Relaxed structures from a DFT study of N(CH3)3 adsorbed on Al-terminated θ-CuAl2(001)

They can include metastable forms and reference structures, such as a clean host or a free molecule. Learned potentials proposed many of the starting structures, and made any amorphous part.

A slab (Al64C3Cu24H9N), relaxed in rev-vdW-DF2 with the first 48 atoms held:
101
Lattice="12.0884 0 0 0 12.0884 0 0 0 25" pbc="T T F"
Al 3.979 0.957 6
Al 10.023 0.957 6
Al 0.957 2.065 6
Al 7.001 2.065 6
Al 5.088 3.979 6
Al 11.132 3.979 6
Al 2.065 5.088 6
Al 8.11 5.088 6
Al 3.979 7.001 6
Al 10.023 7.001 6
Al 0.957 8.11 6
Al 7.001 8.11 6
Al 5.088 10.023 6
Al 11.132 10.023 6
Al 2.065 11.132 6
Al 8.11 11.132 6
Cu 0 0 7.218
Cu 6.044 0 7.218
Cu 3.022 3.022 7.218
Cu 9.066 3.022 7.218
Cu 0 6.044 7.218
Cu 6.044 6.044 7.218
Cu 3.022 9.066 7.218
Cu 9.066 9.066 7.218
Al 2.065 0.957 8.435
Al 8.11 0.957 8.435
Al 5.088 2.065 8.435
Al 11.132 2.065 8.435
Al 0.957 3.979 8.435
Al 7.001 3.979 8.435
Al 3.979 5.088 8.435
Al 10.023 5.088 8.435
Al 2.065 7.001 8.435
Al 8.11 7.001 8.435
Al 5.088 8.11 8.435
Al 11.132 8.11 8.435
Al 0.957 10.023 8.435
Al 7.001 10.023 8.435
Al 3.979 11.132 8.435
Al 10.023 11.132 8.435
Cu 0 0 9.653
Cu 6.044 0 9.653
Cu 3.022 3.022 9.653
Cu 9.066 3.022 9.653
Cu 0 6.044 9.653
Cu 6.044 6.044 9.653
Cu 3.022 9.066 9.653
Cu 9.066 9.066 9.653
Al 10.016 0.949 10.837
Al 3.964 0.958 10.824
Al 0.956 2.09 10.78
Al 7 2.07 10.816
Al 5.109 3.958 10.803
Al 11.156 3.978 10.779
Al 2.05 5.073 10.845
Al 8.135 5.096 10.814
Al 3.959 6.982 10.797
Al 10.025 6.986 10.824
Al 0.938 8.13 10.804
Al 6.991 8.121 10.819
Al 5.099 10.013 10.819
Al 11.137 10.022 10.815
Al 8.121 11.143 10.814
Al 2.074 11.157 10.814
Cu 12.076 0.023 12.124
Cu 9.088 3.009 12.123
Cu 6.074 6.046 12.116
Cu 3.024 9.095 12.116
Cu 9.063 9.06 12.123
Cu 6.039 12.084 12.122
Cu 3.01 3.05 12.154
Cu 0.027 6.031 12.153
Al 11.32 2.256 12.983
Al 3.979 5.155 13.036
Al 2.129 7.004 13.043
Al 8.133 0.919 13.11
Al 2.063 0.965 13.108
Al 5.129 2.097 13.093
Al 6.995 3.946 13.099
Al 10.035 5.08 13.11
Al 8.176 6.946 13.094
Al 5.106 8.128 13.1
Al 11.165 8.151 13.093
Al 0.925 10.018 13.1
Al 6.964 9.985 13.1
Al 3.928 11.195 13.095
Al 9.987 11.154 13.11
Al 1.098 4.119 13.433
N 1.24 4.252 15.639
H 2.926 2.969 15.731
H 3.304 4.717 15.741
H 11.927 5.841 15.742
H 1.554 6.345 15.742
H 0.592 2.246 15.895
H 11.375 3.462 15.903
C 2.612 3.95 16.114
C 0.842 5.597 16.119
C 0.314 3.254 16.231
H 2.636 3.942 17.219
H 0.839 5.62 17.223
H 0.37 3.306 17.333

A slab (Al64C3Cu24H9N), relaxed in rev-vdW-DF2 with the first 48 atoms held:
101
Lattice="12.0884 0 0 0 12.0884 0 0 0 25" pbc="T T F"
Al 3.979 0.957 6
Al 10.023 0.957 6
Al 0.957 2.065 6
Al 7.001 2.065 6
Al 5.088 3.979 6
Al 11.132 3.979 6
Al 2.065 5.088 6
Al 8.11 5.088 6
Al 3.979 7.001 6
Al 10.023 7.001 6
Al 0.957 8.11 6
Al 7.001 8.11 6
Al 5.088 10.023 6
Al 11.132 10.023 6
Al 2.065 11.132 6
Al 8.11 11.132 6
Cu 0 0 7.218
Cu 6.044 0 7.218
Cu 3.022 3.022 7.218
Cu 9.066 3.022 7.218
Cu 0 6.044 7.218
Cu 6.044 6.044 7.218
Cu 3.022 9.066 7.218
Cu 9.066 9.066 7.218
Al 2.065 0.957 8.435
Al 8.11 0.957 8.435
Al 5.088 2.065 8.435
Al 11.132 2.065 8.435
Al 0.957 3.979 8.435
Al 7.001 3.979 8.435
Al 3.979 5.088 8.435
Al 10.023 5.088 8.435
Al 2.065 7.001 8.435
Al 8.11 7.001 8.435
Al 5.088 8.11 8.435
Al 11.132 8.11 8.435
Al 0.957 10.023 8.435
Al 7.001 10.023 8.435
Al 3.979 11.132 8.435
Al 10.023 11.132 8.435
Cu 0 0 9.653
Cu 6.044 0 9.653
Cu 3.022 3.022 9.653
Cu 9.066 3.022 9.653
Cu 0 6.044 9.653
Cu 6.044 6.044 9.653
Cu 3.022 9.066 9.653
Cu 9.066 9.066 9.653
Al 3.958 0.938 10.796
Al 10.025 0.941 10.824
Al 0.938 2.085 10.805
Al 6.992 2.076 10.819
Al 5.099 3.968 10.818
Al 11.138 3.977 10.816
Al 2.074 5.113 10.814
Al 8.122 5.099 10.813
Al 3.965 7.002 10.824
Al 10.016 6.994 10.837
Al 0.956 8.134 10.781
Al 7.001 8.114 10.816
Al 5.11 10.002 10.802
Al 11.156 10.022 10.779
Al 2.05 11.117 10.845
Al 8.135 11.14 10.814
Cu 6.074 0.002 12.117
Cu 3.023 3.05 12.116
Cu 9.064 3.015 12.123
Cu 6.04 6.04 12.122
Cu 12.077 6.068 12.125
Cu 9.088 9.053 12.122
Cu 3.011 9.094 12.154
Cu 0.028 12.074 12.153
Al 2.127 0.961 13.047
Al 11.32 8.302 12.984
Al 3.978 11.201 13.032
Al 8.177 0.901 13.094
Al 5.105 2.084 13.1
Al 11.165 2.105 13.094
Al 6.964 3.941 13.1
Al 0.925 3.972 13.099
Al 3.93 5.148 13.096
Al 9.988 5.11 13.11
Al 2.067 7.008 13.106
Al 8.133 6.963 13.11
Al 5.13 8.14 13.094
Al 6.995 9.99 13.099
Al 10.035 11.123 13.11
Al 1.1 10.162 13.434
N 1.246 10.289 15.641
H 1.462 0.307 15.741
H 2.99 9.085 15.73
H 3.286 10.849 15.746
H 11.861 11.811 15.746
H 0.691 8.255 15.892
H 11.42 9.411 15.906
C 2.63 10.049 16.116
C 0.787 11.615 16.121
C 0.368 9.249 16.231
H 2.653 10.039 17.221
H 0.786 11.637 17.225
H 0.424 9.299 17.333

A slab (Al64C3Cu24H9N), relaxed in rev-vdW-DF2 with the first 48 atoms held:
101
Lattice="12.0884 0 0 0 12.0884 0 0 0 25" pbc="T T F"
Al 3.979 0.957 6
Al 10.023 0.957 6
Al 0.957 2.065 6
Al 7.001 2.065 6
Al 5.088 3.979 6
Al 11.132 3.979 6
Al 2.065 5.088 6
Al 8.11 5.088 6
Al 3.979 7.001 6
Al 10.023 7.001 6
Al 0.957 8.11 6
Al 7.001 8.11 6
Al 5.088 10.023 6
Al 11.132 10.023 6
Al 2.065 11.132 6
Al 8.11 11.132 6
Cu 0 0 7.218
Cu 6.044 0 7.218
Cu 3.022 3.022 7.218
Cu 9.066 3.022 7.218
Cu 0 6.044 7.218
Cu 6.044 6.044 7.218
Cu 3.022 9.066 7.218
Cu 9.066 9.066 7.218
Al 2.065 0.957 8.435
Al 8.11 0.957 8.435
Al 5.088 2.065 8.435
Al 11.132 2.065 8.435
Al 0.957 3.979 8.435
Al 7.001 3.979 8.435
Al 3.979 5.088 8.435
Al 10.023 5.088 8.435
Al 2.065 7.001 8.435
Al 8.11 7.001 8.435
Al 5.088 8.11 8.435
Al 11.132 8.11 8.435
Al 0.957 10.023 8.435
Al 7.001 10.023 8.435
Al 3.979 11.132 8.435
Al 10.023 11.132 8.435
Cu 0 0 9.653
Cu 6.044 0 9.653
Cu 3.022 3.022 9.653
Cu 9.066 3.022 9.653
Cu 0 6.044 9.653
Cu 6.044 6.044 9.653
Cu 3.022 9.066 9.653
Cu 9.066 9.066 9.653
Al 10.004 0.939 10.806
Al 3.954 0.956 10.782
Al 0.971 2.05 10.844
Al 6.976 2.074 10.814
Al 5.087 3.965 10.824
Al 11.15 3.958 10.797
Al 2.088 5.111 10.801
Al 8.121 5.1 10.818
Al 3.975 7.001 10.816
Al 10.012 6.992 10.82
Al 0.949 8.135 10.813
Al 6.99 8.123 10.813
Al 5.094 10.017 10.838
Al 11.147 10.025 10.824
Al 8.112 11.139 10.815
Al 2.066 11.156 10.778
Cu 9.039 3.023 12.116
Cu 6.05 6.041 12.122
Cu 12.087 6.074 12.116
Cu 3.036 9.087 12.122
Cu 9.073 9.065 12.123
Cu 6.019 12.078 12.125
Cu 0.015 0.027 12.153
Cu 2.995 3.011 12.155
Al 0.885 3.976 13.027
Al 3.784 11.319 12.985
Al 8.115 0.925 13.1
Al 5.084 2.072 13.104
Al 11.126 2.124 13.053
Al 6.944 3.934 13.097
Al 3.95 5.131 13.094
Al 10.005 5.105 13.1
Al 2.098 6.994 13.098
Al 8.149 6.965 13.1
Al 5.126 8.134 13.11
Al 11.187 8.177 13.094
Al 0.967 10.034 13.109
Al 6.978 9.989 13.11
Al 9.983 11.166 13.094
Al 1.927 1.103 13.435
N 1.805 1.255 15.642
H 11.779 1.355 15.741
H 2.915 3.06 15.726
H 1.137 3.263 15.745
H 0.366 11.79 15.757
H 3.866 0.805 15.882
H 2.781 11.478 15.913
C 0.506 0.728 16.126
C 1.972 2.651 16.114
C 2.892 0.435 16.231
H 0.484 0.731 17.23
H 1.983 2.676 17.219
H 2.846 0.496 17.332

A slab (Al64C3Cu24H9N), relaxed in rev-vdW-DF2 with the first 48 atoms held:
101
Lattice="12.0884 0 0 0 12.0884 0 0 0 25" pbc="T T F"
Al 3.979 0.957 6
Al 10.023 0.957 6
Al 0.957 2.065 6
Al 7.001 2.065 6
Al 5.088 3.979 6
Al 11.132 3.979 6
Al 2.065 5.088 6
Al 8.11 5.088 6
Al 3.979 7.001 6
Al 10.023 7.001 6
Al 0.957 8.11 6
Al 7.001 8.11 6
Al 5.088 10.023 6
Al 11.132 10.023 6
Al 2.065 11.132 6
Al 8.11 11.132 6
Cu 0 0 7.218
Cu 6.044 0 7.218
Cu 3.022 3.022 7.218
Cu 9.066 3.022 7.218
Cu 0 6.044 7.218
Cu 6.044 6.044 7.218
Cu 3.022 9.066 7.218
Cu 9.066 9.066 7.218
Al 2.065 0.957 8.435
Al 8.11 0.957 8.435
Al 5.088 2.065 8.435
Al 11.132 2.065 8.435
Al 0.957 3.979 8.435
Al 7.001 3.979 8.435
Al 3.979 5.088 8.435
Al 10.023 5.088 8.435
Al 2.065 7.001 8.435
Al 8.11 7.001 8.435
Al 5.088 8.11 8.435
Al 11.132 8.11 8.435
Al 0.957 10.023 8.435
Al 7.001 10.023 8.435
Al 3.979 11.132 8.435
Al 10.023 11.132 8.435
Cu 0 0 9.653
Cu 6.044 0 9.653
Cu 3.022 3.022 9.653
Cu 9.066 3.022 9.653
Cu 0 6.044 9.653
Cu 6.044 6.044 9.653
Cu 3.022 9.066 9.653
Cu 9.066 9.066 9.653
Al 10.006 0.94 10.807
Al 3.953 0.956 10.783
Al 0.971 2.049 10.844
Al 6.977 2.075 10.814
Al 5.088 3.966 10.824
Al 11.149 3.957 10.796
Al 2.089 5.112 10.8
Al 8.121 5.1 10.816
Al 3.976 7.002 10.816
Al 10.013 6.992 10.82
Al 0.949 8.135 10.813
Al 6.99 8.123 10.813
Al 5.094 10.018 10.838
Al 11.147 10.025 10.824
Al 8.112 11.14 10.815
Al 2.067 11.156 10.777
Cu 9.04 3.023 12.116
Cu 6.051 6.043 12.121
Cu 12.087 6.074 12.117
Cu 3.036 9.086 12.121
Cu 9.074 9.065 12.123
Cu 6.018 12.079 12.127
Cu 0.017 0.027 12.152
Cu 2.996 3.013 12.155
Al 0.882 3.974 13.021
Al 3.781 11.318 12.986
Al 8.116 0.925 13.1
Al 5.09 2.079 13.099
Al 11.124 2.12 13.059
Al 6.95 3.939 13.098
Al 3.952 5.131 13.095
Al 10.005 5.104 13.1
Al 2.099 6.993 13.098
Al 8.15 6.965 13.1
Al 5.126 8.135 13.11
Al 11.188 8.178 13.095
Al 0.969 10.034 13.108
Al 6.978 9.99 13.11
Al 9.985 11.167 13.094
Al 1.928 1.107 13.435
N 1.817 1.265 15.642
H 11.788 1.21 15.743
H 2.796 3.144 15.725
H 1.009 3.22 15.751
H 0.495 11.699 15.767
H 3.906 0.964 15.87
H 2.925 11.563 15.911
C 0.561 0.646 16.13
C 1.886 2.668 16.116
C 2.963 0.525 16.226
H 0.539 0.653 17.234
H 1.901 2.692 17.22
H 2.92 0.585 17.327
